Relaxed point defects in La4Si4O13 (Pc)

Each is one defect in a periodic cell, named by the atoms that it adds and removes. Nearby atoms may have rearranged, and its site needn't be the most stable one. Unless it was free, the lattice is the bulk crystal's, which may come from another functional.

One Si vacancy (La16O52Si15), relaxed in r2SCAN:
83
Lattice="5.449 -8.6602 -0.008 0 17.3204 0 -0.2046 0 12.9666" pbc="T T T"
Si 4.529 8.355 0.46
O 3.069 7.737 0.769
La 4.027 5.289 1.098
O 0.199 7.434 1.089
O 0.241 16.075 1.108
La 4.356 -3.025 1.213
O 1.136 4.569 1.176
O 4.718 -7.516 1.306
O 0.915 12.996 1.345
O 2.894 0.32 1.486
O 3.41 3.124 1.892
Si 3.763 10.745 2.113
Si 3.467 1.569 2.372
O 4.333 -5.185 2.497
O 2.39 10.301 2.693
La 1.313 8.035 2.924
O 4.932 1.361 3.115
O 2.737 -2.857 3.279
La 1.369 -0.771 3.253
O 2.712 5.856 3.305
O 5.355 -2.632 3.534
La 1.379 3.848 3.482
O 5.314 5.775 3.452
La 1.169 12.398 3.546
O 2.31 1.574 3.614
O 4.014 8.023 3.887
Si 3.998 6.417 4.126
Si 3.944 -2.365 4.284
O 3.622 -0.825 4.561
O 5.261 -5.566 5.328
La 4.015 1.282 5.421
O 1.446 8.563 5.437
O 2.647 11.763 5.443
O 5.261 3.57 5.506
O 0.805 -0.34 5.555
O 3.919 -3.19 5.674
O 2.685 3.643 5.682
O 3.946 5.993 5.708
La 3.947 9.499 5.688
Si 3.974 -4.771 5.97
Si 4.029 4.422 6.195
Si 1.217 -0.113 7.121
Si 1.255 8.61 7.064
O 2.494 0.934 7.263
O -0.042 9.585 7.394
O 4.081 -4.986 7.552
O -0.068 0.836 7.617
La 1.147 3.123 7.595
O 2.551 9.5 7.605
La 1.274 11.833 7.735
O 4.263 4.259 7.767
O 1.726 13.995 8.238
O 0.948 5.315 8.285
Si 1.216 6.873 8.646
Si 1.372 -1.819 8.752
La 3.938 0.688 9.527
O -0.086 15.627 9.458
La 4.033 -3.633 9.62
O 2.56 7.045 9.565
O -0.07 7.279 9.579
O 2.559 3.04 9.736
La 4.07 9.155 9.699
O 2.603 -1.544 9.801
O -0.051 2.835 9.804
O 2.65 11.686 9.78
La 3.945 5.063 10.029
O 0.103 11.336 9.97
O 1.51 0.827 10.416
Si 1.305 2.414 10.562
Si 1.508 11.079 10.76
O 1.861 9.519 10.944
O 4.133 -0.018 11.65
O 5.209 -3.502 11.892
La 0.86 7.645 11.902
O 4.717 8.671 11.918
O 5.209 5.074 12.034
O 1.251 2.863 12.127
O 2.385 5.272 12.05
La 1.95 -0.578 12.213
O 1.632 11.803 12.216
Si 1.082 4.434 12.538
O 2.313 -2.978 12.62
Si 1.118 13.249 12.767
